Relaxed point defects in InGa7Mg4Te16 (P-4)

Each is one defect in a periodic cell, named by the atoms that it adds and removes. Nearby atoms may have rearranged, and its site needn't be the most stable one. Unless it was free, the lattice is the bulk crystal's, which may come from another functional.

Ga in place of one Te atom (Ga15In2Mg8Te31, charge +1), relaxed in r2SCAN:
56
Lattice="-8.8043 -8.8043 0 8.8043 -8.8043 0 0 -8.8043 11.9404" pbc="T T T"
Ga 4.374 -4.431 0.002
Te 2.187 -13.471 1.311
Te -2.062 -4.466 1.27
Te -2.184 -13.153 1.419
Te -2.394 -8.94 1.405
Te -6.402 -8.743 1.429
Te 2.127 -4.574 1.406
Te 6.411 -9.014 1.478
Te 2.453 -8.717 1.495
Mg 1.525 -11.109 2.481
Ga 6.633 -11.279 2.906
Mg -2.224 -15.475 3.038
Ga 2.247 -15.481 3.038
Mg -6.598 -11.053 2.992
Ga -2.315 -11.044 3.008
Mg -2.201 -6.673 3.025
Ga 2.25 -6.606 3.104
Te -0.121 -19.774 4.571
Te 0.125 -15.472 4.597
Te 4.317 -15.329 4.64
Te -0.184 -10.927 4.588
Ga 5.005 -10.612 4.616
Te 0.113 -6.673 4.64
Te -4.473 -15.352 4.719
Te -4.344 -11.097 4.662
Ga 0.018 -13.202 5.945
Ga 4.372 -17.612 5.984
Ga -8.778 -13.195 5.982
Ga -4.463 -17.596 6.165
Te 2.357 -13.015 7.185
Te 2.092 -17.732 7.326
Te -2.271 -13.291 7.268
Te 6.51 -13.216 7.264
Te -6.506 -13.1 7.321
Te -2.162 -8.676 7.33
Te -2.122 -17.492 7.415
Te 2.045 -8.9 7.396
Mg 2.253 -15.343 8.804
Ga 2.236 -19.827 8.94
Ga -2.156 -15.336 8.927
Ga 6.547 -15.35 8.883
Mg -2.196 -11.006 8.91
Ga 2.201 -11.035 8.933
Mg -2.187 -19.812 9.008
Mg -6.623 -15.37 8.959
Te -0.024 -15.166 10.45
Te -0.167 -23.99 10.481
Te -4.262 -15.488 10.505
Te 4.486 -15.465 10.518
Te 0.102 -11.195 10.501
Te 0.156 -19.977 10.556
Te -4.527 -19.777 10.572
Te 4.326 -19.769 10.566
In 8.789 -17.592 11.934
In 0.038 -17.535 11.929
Ga -4.352 -13.252 11.881

Ga in place of one Te atom (Ga15In2Mg8Te31, charge +3), loosely relaxed in r2SCAN:
56
Lattice="-8.8043 -8.8043 0 8.8043 -8.8043 0 0 -8.8043 11.9404" pbc="T T T"
Ga -4.374 -13.185 -0.001
In -0.034 -8.818 0.09
In -0.048 -17.243 0.331
Te 2.183 -13.295 1.311
Te -2.161 -13.08 1.416
Te -2.472 -8.916 1.444
Te 6.292 -8.919 1.431
Te -6.352 -8.704 1.448
Te 2.417 -8.662 1.417
Te 2.148 -4.454 1.418
Te -2.148 -4.276 1.395
Ga 2.288 -15.328 2.991
Ga -2.222 -10.997 3.049
Mg 2.239 -11.007 2.959
Mg -2.206 -6.621 3.011
Ga 2.166 -6.637 3.049
Mg -2.258 -15.369 3.059
Mg -6.576 -10.972 3.109
Ga 6.611 -10.978 3.057
Te 0.156 -15.44 4.549
Te -0.108 -19.723 4.635
Te -4.55 -15.269 4.643
Te 4.324 -15.217 4.632
Te 4.506 -11.085 4.627
Te -0.071 -10.871 4.568
Te 0.08 -6.671 4.625
Te -4.27 -11.04 4.707
Ga 0.027 -13.15 5.843
Ga -4.372 -17.573 5.904
Ga 4.399 -17.504 5.947
Ga 8.785 -13.202 5.981
Te -2.24 -13.39 7.179
Te 2.111 -17.693 7.303
Te -2.115 -17.494 7.311
Te 6.485 -13.284 7.296
Te 2.275 -13.222 7.296
Te -6.533 -13.099 7.303
Te 2.131 -8.96 7.275
Te -2.113 -8.614 7.298
Mg -2.873 -11.031 8.376
Ga 2.787 -11.087 8.553
Mg -2.174 -19.8 8.918
Ga 2.138 -19.814 8.905
Mg -6.498 -15.419 8.886
Ga -2.2 -15.382 8.885
Ga 6.569 -15.34 8.926
Mg 2.291 -15.474 8.974
Te -0.049 -24.026 10.407
Te 0.086 -19.978 10.521
Te 4.246 -19.694 10.531
Te -4.232 -15.464 10.547
Te -0.074 -15.208 10.484
Te -4.496 -19.681 10.597
Te 4.556 -15.455 10.613
Ga 0.016 -12.434 11.461
Ga -4.392 -13.178 11.839

Ga in place of one Te atom (Ga15In2Mg8Te31, charge +5), relaxed in r2SCAN:
56
Lattice="-8.8043 -8.8043 0 8.8043 -8.8043 0 0 -8.8043 11.9404" pbc="T T T"
In -0.007 -8.935 0.138
In -0.005 -16.957 0.396
Ga -0.052 -4.905 0.387
Te 2.146 -13.281 1.372
Te -2.197 -13.058 1.388
Te -2.478 -8.883 1.396
Te 6.342 -8.884 1.365
Te 2.446 -8.652 1.414
Te -6.318 -8.633 1.421
Te 2.253 -4.447 1.501
Te -2.3 -4.294 1.499
Mg -2.28 -15.344 3.021
Ga 2.295 -15.326 3.038
Ga -2.257 -10.96 3.004
Mg 2.244 -10.979 2.993
Mg -6.607 -10.818 3.125
Ga 6.68 -10.806 3.118
Mg -2.225 -6.742 3.14
Ga 2.19 -6.72 3.133
Te 0.117 -15.449 4.524
Te -0.111 -10.865 4.53
Te 4.55 -11.042 4.612
Te -0.075 -19.656 4.685
Te -4.524 -15.243 4.667
Te 4.309 -15.243 4.696
Te -4.295 -11.025 4.662
Te 0.097 -6.63 4.665
Ga -0.02 -13.149 5.795
Ga -4.352 -17.553 5.918
Ga -0.004 -21.955 6.015
Ga 4.393 -17.541 5.988
Te -2.288 -13.291 7.172
Te 2.258 -13.183 7.189
Te 2.112 -8.931 7.205
Te 2.093 -17.696 7.323
Te -2.093 -17.445 7.308
Te 6.473 -13.238 7.265
Te -6.5 -13.07 7.284
Te -2.09 -8.622 7.299
Ga 2.754 -11.067 8.467
Mg -2.838 -10.965 8.481
Mg -6.552 -15.417 8.825
Ga -2.371 -15.311 8.788
Mg -2.18 -19.761 8.898
Ga 2.13 -19.816 8.907
Mg 2.411 -15.404 8.851
Ga 6.599 -15.308 8.873
Te -0.077 -15.353 10.344
Te -0.054 -23.879 10.372
Te 0.074 -20.016 10.515
Te -4.553 -19.677 10.538
Te -4.291 -15.499 10.526
Te 4.214 -19.696 10.571
Te 4.578 -15.478 10.568
Ga -4.304 -21.984 11.776
Ga -4.551 -13.217 11.753

Ga in place of one Te atom (Ga15In2Mg8Te31, charge -1), relaxed in r2SCAN:
56
Lattice="-8.8043 -8.8043 0 8.8043 -8.8043 0 0 -8.8043 11.9404" pbc="T T T"
Ga -4.376 -13.185 0.007
Ga 4.36 -13.195 0.023
In 0.011 -8.814 0.012
In -8.747 -8.801 0.066
Te 6.351 -8.993 1.329
Te -2.151 -13.12 1.418
Te -2.387 -8.944 1.445
Te 2.146 -4.532 1.374
Te -2.149 -4.311 1.368
Te 2.169 -13.379 1.452
Te -6.345 -8.727 1.465
Te 2.386 -8.732 1.495
Mg -2.368 -15.522 2.947
Mg 2.184 -11.083 3.045
Mg -6.55 -11.034 2.994
Ga 6.556 -11.027 2.986
Mg -2.233 -6.615 2.985
Ga 2.201 -6.604 3.034
Ga -2.194 -11.033 3.061
Ga 2.112 -15.503 3.204
Ga -0.118 -15.154 4.21
Te -0.104 -19.728 4.541
Te 4.359 -15.351 4.648
Te -0.104 -11.038 4.649
Te 0.072 -6.648 4.587
Te -4.547 -15.312 4.654
Te -4.285 -11.086 4.673
Te 4.511 -11.075 4.654
Ga 8.783 -13.177 5.942
Ga -4.402 -17.592 5.982
Ga -0.003 -13.448 5.978
Ga -4.343 -8.786 5.989
Te 2.156 -17.657 7.308
Te -2.105 -17.424 7.301
Te 6.51 -13.29 7.293
Te -6.537 -13.091 7.269
Te 2.293 -13.08 7.319
Te -2.312 -13.249 7.37
Te 2.143 -8.902 7.351
Te -2.099 -8.704 7.391
Mg -2.198 -19.776 8.877
Ga 2.194 -19.806 8.878
Mg -6.581 -15.373 8.922
Ga 6.635 -15.364 8.933
Ga -2.228 -15.325 8.935
Mg 2.244 -15.348 8.925
Ga 2.24 -11.032 8.934
Mg -2.202 -11.006 8.999
Te -0.072 -24.016 10.519
Te 0.101 -19.987 10.46
Te -4.467 -19.75 10.547
Te 4.247 -19.746 10.542
Te -0.09 -15.235 10.49
Te 0.145 -11.174 10.518
Te -4.297 -15.453 10.57
Te 4.543 -15.438 10.557

Ga in place of one Te atom (Ga15In2Mg8Te31, charge -3), relaxed in r2SCAN:
56
Lattice="-8.8043 -8.8043 0 8.8043 -8.8043 0 0 -8.8043 11.9404" pbc="T T T"
Ga -4.321 -4.41 0.047
In 0.021 -17.623 0.076
Ga -4.38 -13.284 0.078
Te 2.2 -13.339 1.361
Te -2.381 -8.995 1.436
Te 6.369 -8.956 1.437
Te 2.137 -4.561 1.434
Te -2.023 -4.342 1.393
Te -6.382 -8.709 1.464
Te 2.388 -8.746 1.474
Te -2.172 -13.243 1.575
Mg -2.071 -6.673 2.932
Mg 2.156 -11.09 3.019
Ga 6.555 -11.073 2.996
Mg -6.602 -11.015 3.003
Ga -2.227 -11.056 3.096
Ga 2.247 -6.658 3.071
Ga 2.124 -15.356 3.156
Mg -2.054 -15.656 3.265
Te 4.481 -15.168 4.436
Te -0.14 -19.847 4.576
Ga 0.199 -15.576 4.645
Te 4.48 -11.078 4.649
Te 0.127 -6.757 4.634
Te -4.478 -15.353 4.675
Te -4.358 -10.96 4.691
Te -0.119 -10.995 4.657
Ga 4.155 -17.337 5.809
Ga 0.088 -13.45 5.883
Ga -4.426 -17.608 6.024
Ga 0.032 -4.474 6.006
Te 1.597 -17.097 6.576
Te -2.25 -13.282 7.334
Te 6.503 -13.301 7.298
Te -6.553 -13.033 7.315
Te 2.341 -12.988 7.343
Te -2.171 -17.519 7.396
Te -2.448 -8.691 7.36
Te 2.157 -8.865 7.452
Ga 2.353 -19.277 8.679
Mg 2.152 -15.361 8.743
Ga 6.541 -15.383 8.916
Mg -6.577 -15.261 8.943
Ga -2.231 -15.343 8.931
Mg -2.153 -19.856 8.993
Mg -2.273 -11.029 8.969
Ga 2.283 -11.009 9.004
Te 0.198 -20.013 10.402
Te -0.148 -24.066 10.489
Te 4.434 -15.481 10.514
Te -0.077 -15.3 10.473
Te 0.112 -11.153 10.476
Te -4.438 -19.816 10.648
Te 4.351 -19.848 10.622
Te -4.282 -15.484 10.584
In 0.008 -17.732 11.906

Ga in place of one Te atom (Ga15In2Mg8Te31, charge +2, atomic moments summing to 0.6 μB), relaxed in r2SCAN:
56
Lattice="-8.8043 -8.8043 0 8.8043 -8.8043 0 0 -8.8043 11.9404" pbc="T T T"
In -0.018 -8.801 0.061
In -0.018 -17.133 0.368
Te 2.171 -13.282 1.304
Te -2.12 -4.228 1.337
Te -2.107 -13.09 1.438
Te 6.326 -8.895 1.426
Te -6.313 -8.707 1.42
Te 2.414 -8.69 1.423
Te 2.229 -4.462 1.422
Te -2.43 -8.892 1.461
Ga 2.301 -15.337 2.963
Ga -2.173 -10.994 3.049
Mg 2.247 -11.018 2.998
Ga 6.593 -10.975 3.046
Mg -2.182 -6.563 2.984
Ga 2.201 -6.646 3.044
Mg -2.264 -15.36 3.081
Mg -6.565 -10.975 3.095
Te 0.175 -15.47 4.51
Te -0.104 -19.717 4.612
Te 4.329 -15.205 4.615
Te -0.049 -10.918 4.604
Te 0.096 -6.657 4.596
Te -4.557 -15.354 4.68
Te 4.516 -11.097 4.651
Te -4.249 -11.01 4.696
Ga 4.413 -17.482 5.943
Ga 0.13 -13.216 5.893
Ga 8.803 -13.196 5.957
Ga 4.356 -8.838 6.051
Te -2.198 -13.423 7.161
Te 2.117 -17.69 7.284
Te -2.119 -17.52 7.325
Te 6.509 -13.297 7.281
Te -6.525 -13.091 7.294
Te 2.351 -13.107 7.294
Te -2.099 -8.63 7.291
Te 2.095 -8.996 7.415
Mg -2.988 -11.052 8.237
Mg -2.285 -19.82 8.918
Ga 2.116 -19.809 8.894
Mg -6.513 -15.439 8.857
Ga -2.199 -15.395 8.875
Mg 2.33 -15.403 8.858
Ga 6.575 -15.352 8.923
Ga 2.016 -11.157 9.1
Te -0.051 -23.973 10.408
Te -0.028 -15.222 10.416
Te 0.048 -19.956 10.488
Te 4.249 -19.7 10.484
Te -4.233 -15.438 10.533
Te -4.537 -19.753 10.578
Te 4.552 -15.457 10.59
Ga 0.267 -12.405 11.273
Ga -4.391 -13.163 11.845
Ga -4.306 -21.969 11.922

Ga in place of one Te atom (Ga15In2Mg8Te31, charge +4, atomic moments summing to 0.5 μB), relaxed in r2SCAN:
56
Lattice="-8.8043 -8.8043 0 8.8043 -8.8043 0 0 -8.8043 11.9404" pbc="T T T"
In -0.026 -8.89 0.126
In -0.021 -17.033 0.396
Te 2.128 -13.285 1.35
Te -2.161 -13.075 1.395
Te -2.48 -8.908 1.428
Te 6.324 -8.901 1.393
Te -6.329 -8.659 1.438
Te 2.425 -8.666 1.422
Te 2.234 -4.444 1.493
Te -2.272 -4.299 1.485
Mg -2.269 -15.355 3.035
Ga 2.289 -15.321 3.021
Ga -2.247 -10.994 3.027
Mg 2.234 -10.996 2.994
Mg -6.586 -10.885 3.123
Ga 6.635 -10.897 3.083
Mg -2.196 -6.706 3.094
Ga 2.182 -6.681 3.087
Te 0.131 -15.454 4.535
Te 4.528 -11.054 4.627
Te -0.104 -10.874 4.556
Te -0.095 -19.68 4.65
Te -4.535 -15.257 4.655
Te 4.321 -15.229 4.664
Te -4.284 -11.022 4.694
Te 0.106 -6.65 4.657
Ga -0.013 -13.159 5.818
Ga -4.361 -17.56 5.92
Ga -0.006 -21.968 5.986
Ga 4.392 -17.515 5.977
Te -2.276 -13.347 7.182
Te 2.256 -13.197 7.232
Te 2.12 -8.937 7.246
Te 2.097 -17.703 7.314
Te -2.11 -17.477 7.313
Te 6.487 -13.265 7.273
Te -6.517 -13.083 7.292
Te -2.102 -8.626 7.305
Mg -2.877 -10.998 8.428
Ga 2.747 -11.079 8.521
Ga -2.284 -15.353 8.838
Mg -2.187 -19.786 8.903
Ga 2.129 -19.82 8.911
Mg -6.524 -15.416 8.86
Mg 2.346 -15.436 8.899
Ga 6.585 -15.325 8.897
Te -0.055 -23.928 10.389
Te -0.073 -15.341 10.391
Te 0.07 -20.004 10.518
Te -4.26 -15.471 10.541
Te -4.534 -19.69 10.572
Te 4.223 -19.698 10.559
Te 4.562 -15.463 10.582
Ga 4.309 -22 11.819
Ga -4.341 -21.995 11.868
Ga -0.023 -13.049 11.859

Ga in place of one Te atom (Ga15In2Mg8Te31, charge -4, atomic moments summing to 0.6 μB), loosely relaxed in r2SCAN:
56
Lattice="-8.8043 -8.8043 0 8.8043 -8.8043 0 0 -8.8043 11.9404" pbc="T T T"
Ga -4.299 -4.433 0.042
In 0.031 -17.613 0.098
Ga 4.449 -4.525 0.074
Te 2.224 -13.336 1.37
Te -2.354 -9.007 1.434
Te 6.379 -8.966 1.437
Te 2.159 -4.548 1.439
Te -1.986 -4.426 1.35
Te -2.116 -13.376 1.487
Te -6.367 -8.706 1.481
Te 2.404 -8.735 1.474
Mg -2.1 -6.707 2.939
Ga -2.237 -11.154 3.042
Mg 2.182 -11.084 3.028
Ga 6.549 -11.134 2.956
Mg -6.56 -11.012 3.035
Ga 2.244 -6.647 3.073
Ga 2.133 -15.35 3.179
Mg -2.076 -15.678 3.264
Te -0.129 -19.853 4.549
Te 4.477 -15.176 4.479
Ga 0.175 -15.528 4.64
Te -0.104 -10.964 4.621
Te 0.118 -6.75 4.629
Te -4.494 -15.338 4.686
Te 4.49 -11.072 4.653
Te -4.33 -10.935 4.704
Ga 4.1 -17.358 5.879
Ga 0.102 -13.393 5.854
Ga 4.321 -8.806 6.042
Ga 0.033 -4.462 5.997
Te 1.5 -17.027 6.597
Te -2.231 -13.272 7.331
Te 6.515 -13.301 7.314
Te -6.561 -13.017 7.319
Te 2.341 -12.942 7.34
Te -2.194 -17.532 7.383
Te -2.405 -8.691 7.373
Te 2.095 -8.829 7.497
Ga 2.341 -19.243 8.663
Mg 2.131 -15.317 8.719
Ga -2.225 -15.353 8.91
Ga 6.555 -15.398 8.927
Mg -2.159 -19.848 8.999
Mg -6.593 -15.231 8.956
Mg -2.262 -11.02 8.971
Ga 2.263 -10.983 9.024
Te 0.198 -19.992 10.405
Te -0.139 -24.055 10.515
Te 4.405 -15.499 10.477
Te -0.074 -15.287 10.461
Te 0.107 -11.155 10.51
Te 4.349 -19.872 10.606
Te -4.287 -15.492 10.561
Te -4.44 -19.839 10.66
In 0.015 -17.705 11.912

Ga in place of one Mg atom (Ga15In2Mg7Te32, charge -1), relaxed in r2SCAN:
56
Lattice="-8.8043 -8.8043 0 8.8043 -8.8043 0 0 -8.8043 11.9404" pbc="T T T"
In -8.789 -8.813 0.021
In 0.021 -8.835 0.045
Ga -4.381 -4.42 0.007
Te -2.141 -13.16 1.314
Te 2.175 -13.303 1.421
Te -2.408 -8.974 1.428
Te 6.405 -8.889 1.416
Te 2.157 -4.506 1.393
Te -2.112 -4.302 1.373
Te -6.393 -8.715 1.473
Te 2.431 -8.724 1.479
Mg -2.179 -6.636 2.945
Mg -2.158 -15.412 2.991
Ga 2.283 -15.4 3.037
Ga -2.291 -11.099 2.968
Ga 6.5 -11.026 3.012
Ga 2.281 -6.59 3.019
Mg -6.603 -11.026 3.062
Mg 2.217 -11.016 3.085
Te -0.169 -10.95 4.549
Te -0.142 -19.746 4.591
Te 0.162 -15.431 4.607
Te 4.375 -15.365 4.638
Te -4.437 -15.308 4.634
Te 0.134 -6.651 4.562
Te -4.303 -11.132 4.66
Te 4.485 -11.058 4.734
Ga -4.392 -17.554 6.031
Ga 0.07 -13.152 5.978
Ga 8.798 -13.197 5.954
Ga -4.349 -8.854 5.977
Te 2.427 -12.924 7.142
Te 2.209 -17.803 7.285
Te -2.208 -13.333 7.346
Te 6.513 -13.313 7.295
Te -6.516 -13.165 7.266
Te 2.115 -8.815 7.334
Te -2.112 -17.476 7.395
Te -2.098 -8.698 7.361
Ga 1.824 -15.281 8.771
Ga 2.272 -19.873 8.857
Mg -2.184 -19.832 8.923
Mg -6.681 -15.351 8.949
Ga 6.515 -15.388 8.943
Mg -2.175 -11.027 8.93
Ga 2.251 -10.962 8.856
Ga -2.211 -15.39 9.035
Te 4.334 -15.432 10.411
Te -0.174 -24.026 10.522
Te 0.166 -19.979 10.452
Te -4.493 -19.759 10.527
Te 4.32 -19.788 10.533
Te -4.383 -15.451 10.543
Te 0.17 -11.184 10.465
Te -0.318 -15.137 10.837
Ga 4.388 -13.25 11.877

In in place of one Te atom (Ga14In3Mg8Te31, charge +1), relaxed in r2SCAN:
56
Lattice="-8.8043 -8.8043 0 8.8043 -8.8043 0 0 -8.8043 11.9404" pbc="T T T"
Ga 4.392 -4.418 0.025
In 8.678 -8.83 0.058
Te 2.206 -13.415 1.275
Te -2.014 -4.419 1.252
Te -2.17 -13.181 1.44
Te -2.39 -8.922 1.354
Te -6.439 -8.699 1.384
Te 2.447 -8.662 1.438
Te 2.155 -4.569 1.432
Te 6.334 -9.091 1.598
Mg 1.628 -11.05 2.483
Ga 2.241 -15.43 2.989
Mg -6.603 -11.012 2.955
Ga -2.296 -11.022 2.958
Mg -2.175 -6.641 2.951
Mg -2.273 -15.518 3.084
Ga 6.498 -11.369 3.074
Ga 2.266 -6.616 3.121
Te -0.106 -19.734 4.543
Te -0.159 -10.866 4.532
Te 0.141 -15.428 4.577
Te 4.335 -15.298 4.579
Te -4.335 -11.052 4.609
Te 0.104 -6.633 4.628
Te -4.505 -15.556 4.774
In 4.899 -11.439 5.271
Ga 4.38 -17.58 5.945
Ga -8.702 -13.131 5.924
Ga 0.025 -13.139 5.872
Ga 4.306 -9.009 6.259
Te -2.25 -13.227 7.214
Te 2.374 -12.934 7.151
Te 2.106 -17.705 7.282
Te -6.469 -13.095 7.324
Te 6.589 -13.103 7.294
Te -2.152 -8.631 7.285
Te -2.116 -17.44 7.417
Te 1.987 -8.84 7.477
Mg 2.257 -15.323 8.752
Ga 2.256 -19.798 8.913
Ga 6.505 -15.37 8.891
Ga -2.154 -15.272 8.881
Mg -2.186 -10.966 8.888
Mg -6.644 -15.327 9.02
Ga 2.173 -10.974 8.97
Mg -2.161 -19.686 9.062
Te -0.009 -15.109 10.396
Te -0.232 -24.012 10.512
Te 4.341 -19.726 10.543
Te -4.237 -15.427 10.488
Te 4.451 -15.441 10.501
Te 0.077 -11.216 10.523
Te 0.188 -19.936 10.551
Te -4.53 -19.772 10.583
In 0.048 -17.476 11.89
Ga -4.301 -13.205 11.882

In in place of one Te atom (Ga14In3Mg8Te31, charge +3), relaxed in r2SCAN:
56
Lattice="-8.8043 -8.8043 0 8.8043 -8.8043 0 0 -8.8043 11.9404" pbc="T T T"
Ga -4.414 -13.202 0.033
Te 2.182 -13.388 1.28
Te -2.092 -4.424 1.305
Te -2.154 -13.119 1.41
Te -2.414 -8.934 1.375
Te -6.425 -8.721 1.402
Te 2.439 -8.654 1.444
Te 2.107 -4.5 1.383
Te 6.335 -9.016 1.472
Mg 1.673 -11.033 2.572
Ga 6.9 -11.166 2.804
Ga 2.207 -15.423 2.948
Mg -2.158 -15.456 3.001
Mg -6.594 -11.008 3.007
Ga -2.301 -11.014 2.996
Mg -2.126 -6.7 2.979
Ga 2.194 -6.561 3.03
Te 4.338 -15.377 4.531
Te 0.161 -15.453 4.588
Te -4.475 -15.224 4.596
Te -0.166 -10.884 4.58
Te 0.127 -6.663 4.643
Te -0.128 -19.71 4.652
Te -4.337 -11.051 4.664
In 4.598 -12.376 5.121
Ga 0.002 -13.166 5.883
Ga 4.366 -17.614 6.047
Ga -8.74 -13.196 5.972
Ga -4.458 -17.034 6.413
Te -2.266 -13.271 7.227
Te 2.323 -13.019 7.243
Te 2.077 -17.7 7.333
Te -6.489 -13.085 7.32
Te 2.045 -8.871 7.337
Te -2.145 -8.644 7.314
Te -2.101 -17.454 7.352
Te 6.581 -13.21 7.353
Ga 2.227 -19.807 8.934
Mg 2.252 -15.37 8.881
Ga 6.52 -15.405 8.946
Ga -2.149 -15.276 8.922
Mg -2.209 -10.993 8.871
Mg -2.207 -19.735 9.031
Mg -6.652 -15.323 8.997
Ga 2.257 -10.972 8.961
Te 0.107 -11.197 10.445
Te -0.192 -24.015 10.516
Te 0.14 -19.948 10.523
Te 4.327 -19.708 10.536
Te -4.254 -15.45 10.504
Te -0.053 -15.116 10.479
Te -4.514 -19.73 10.606
Te 4.476 -15.451 10.575
Ga -4.367 -13.184 11.838
In 0.02 -17.521 11.914
In -0.035 -8.826 11.925

In in place of one Te atom (Ga14In3Mg8Te31, charge -1), relaxed in r2SCAN:
56
Lattice="-8.8043 -8.8043 0 8.8043 -8.8043 0 0 -8.8043 11.9404" pbc="T T T"
In 0.051 -8.747 0.003
Ga -4.289 -4.406 0.016
Ga 4.427 -4.447 0.007
In 8.703 -8.804 0.067
Te 2.121 -13.462 1.171
Te -2.389 -8.918 1.412
Te -6.418 -8.741 1.397
Te 2.18 -4.603 1.394
Te -2.035 -4.338 1.363
Te -2.155 -13.151 1.451
Te 2.417 -8.759 1.489
Te 6.412 -9.026 1.621
Mg 1.93 -11.221 2.813
Ga 2.254 -15.419 2.944
Mg -6.586 -11.069 2.946
Ga -2.309 -11.023 3.016
Mg -2.154 -6.604 2.975
Mg -2.253 -15.475 3.094
Ga 2.311 -6.653 3.095
Ga 6.483 -11.246 3.288
In 4.116 -11.054 4.471
Te 0.01 -19.781 4.591
Te 0.167 -15.407 4.578
Te 4.326 -15.297 4.574
Te -4.364 -11.063 4.64
Te -0.189 -10.888 4.552
Te 0.148 -6.663 4.615
Te -4.487 -15.422 4.768
Ga 0.044 -13.13 5.924
Ga 4.379 -17.57 5.953
Ga -8.701 -13.185 5.968
Ga 4.359 -9.019 6.113
Te 6.562 -13.229 7.24
Te 2.365 -12.948 7.222
Te 2.13 -17.679 7.336
Te -2.232 -13.279 7.267
Te -2.146 -8.676 7.295
Te -2.117 -17.469 7.395
Te -6.453 -13.115 7.371
Te 2.074 -8.792 7.526
Mg 2.277 -15.302 8.829
Mg -2.171 -19.785 8.941
Ga 2.262 -19.801 8.933
Ga -2.108 -15.351 8.915
Ga 6.589 -15.346 8.856
Mg -2.184 -10.995 8.901
Ga 2.178 -10.949 8.978
Mg -6.585 -15.325 9.094
Te -0.194 -24.006 10.527
Te 0.154 -19.96 10.508
Te 4.521 -15.466 10.499
Te -4.184 -15.431 10.544
Te 0.009 -15.17 10.467
Te 0.084 -11.201 10.54
Te -4.488 -19.8 10.564
Te 4.352 -19.743 10.566

In in place of one Te atom (Ga14In3Mg8Te31, charge +2, atomic moments summing to 0.6 μB), relaxed in r2SCAN:
56
Lattice="-8.8043 -8.8043 0 8.8043 -8.8043 0 0 -8.8043 11.9404" pbc="T T T"
In 8.712 -8.829 0.043
Ga 4.39 -4.421 0.035
Te 2.18 -13.426 1.244
Te -2.073 -4.396 1.303
Te -2.165 -13.158 1.433
Te -2.398 -8.914 1.356
Te -6.434 -8.705 1.402
Te 2.433 -8.66 1.425
Te 2.138 -4.567 1.425
Te 6.327 -9.051 1.57
Mg 1.566 -11.055 2.427
Ga 2.247 -15.414 2.98
Ga 6.615 -11.254 3.029
Mg -6.604 -11.019 2.962
Ga -2.301 -11.009 2.967
Mg -2.167 -6.658 2.973
Mg -2.223 -15.48 3.068
Ga 2.237 -6.619 3.096
Te -0.156 -10.868 4.532
Te -0.105 -19.716 4.603
Te 0.161 -15.434 4.581
Te 4.338 -15.248 4.58
Te -4.34 -11.018 4.62
Te 0.106 -6.647 4.641
Te -4.494 -15.542 4.723
In 4.852 -11.631 5.33
Ga -8.698 -13.157 5.943
Ga 0.033 -13.142 5.862
Ga 4.363 -17.546 5.961
Ga -4.469 -17.712 6.237
Te -2.255 -13.247 7.185
Te 2.379 -12.939 7.181
Te 2.094 -17.691 7.303
Te -6.456 -13.094 7.317
Te 6.611 -13.136 7.336
Te -2.16 -8.637 7.28
Te -2.102 -17.486 7.396
Te 2.007 -8.888 7.435
Mg 2.259 -15.324 8.792
Ga 2.257 -19.797 8.915
Ga 6.506 -15.409 8.916
Ga -2.172 -15.277 8.864
Mg -2.194 -10.985 8.864
Mg -6.623 -15.34 8.99
Ga 2.186 -10.983 8.994
Mg -2.167 -19.711 9.093
Te -0.046 -15.092 10.403
Te -0.207 -24.027 10.495
Te 4.345 -19.716 10.533
Te 4.456 -15.45 10.528
Te -4.236 -15.437 10.488
Te 0.065 -11.219 10.516
Te 0.194 -19.936 10.558
Te -4.532 -19.766 10.606
In 0.033 -17.468 11.883
Ga -4.338 -13.193 11.854

In in place of one Mg atom (Ga14In3Mg7Te32, charge -1), relaxed in r2SCAN:
56
Lattice="-8.8043 -8.8043 0 8.8043 -8.8043 0 0 -8.8043 11.9404" pbc="T T T"
Ga 4.387 -13.21 0.022
In -8.765 -8.818 0.016
In 0.033 -8.877 0.075
Te -2.129 -13.171 1.295
Te 2.149 -13.286 1.449
Te -2.409 -8.995 1.43
Te 6.42 -8.863 1.393
Te 2.167 -4.499 1.393
Te -2.151 -4.273 1.389
Te -6.381 -8.714 1.485
Te 2.454 -8.728 1.487
Mg -2.166 -6.635 2.912
Mg -2.136 -15.406 2.99
Ga 2.29 -15.398 3.047
Ga -2.286 -11.122 2.957
Ga 6.488 -10.986 3.004
Ga 2.294 -6.584 3.016
Mg -6.593 -11.025 3.074
Mg 2.222 -11.003 3.116
Te -0.178 -10.934 4.547
Te 0.137 -6.647 4.546
Te -0.146 -19.737 4.577
Te 0.174 -15.437 4.625
Te 4.399 -15.372 4.629
Te -4.421 -15.301 4.63
Te -4.282 -11.157 4.655
Te 4.501 -11.027 4.747
Ga -4.311 -8.872 5.95
Ga -0.012 -4.388 5.935
Ga 0.076 -13.138 5.967
Ga -4.37 -17.531 6.051
Te 2.457 -12.862 7.076
Te 2.214 -17.897 7.184
Te -6.518 -13.18 7.247
Te 6.516 -13.32 7.291
Te 2.123 -8.804 7.329
Te -2.097 -17.461 7.43
Te -2.172 -13.348 7.382
Te -2.086 -8.704 7.364
In 1.631 -15.296 8.71
Ga 2.296 -19.895 8.841
Ga 2.27 -10.952 8.848
Mg -2.176 -19.84 8.917
Ga 6.511 -15.394 8.943
Mg -6.706 -15.346 8.94
Mg -2.161 -11.03 8.941
Ga -2.247 -15.396 9.094
Te 0.184 -19.983 10.43
Te 4.336 -15.438 10.41
Te -0.178 -24.029 10.522
Te -4.48 -19.756 10.526
Te 4.322 -19.782 10.531
Te 0.193 -11.195 10.461
Te -4.443 -15.441 10.567
Te -0.443 -15.145 10.995
Ga 4.393 -13.254 11.871
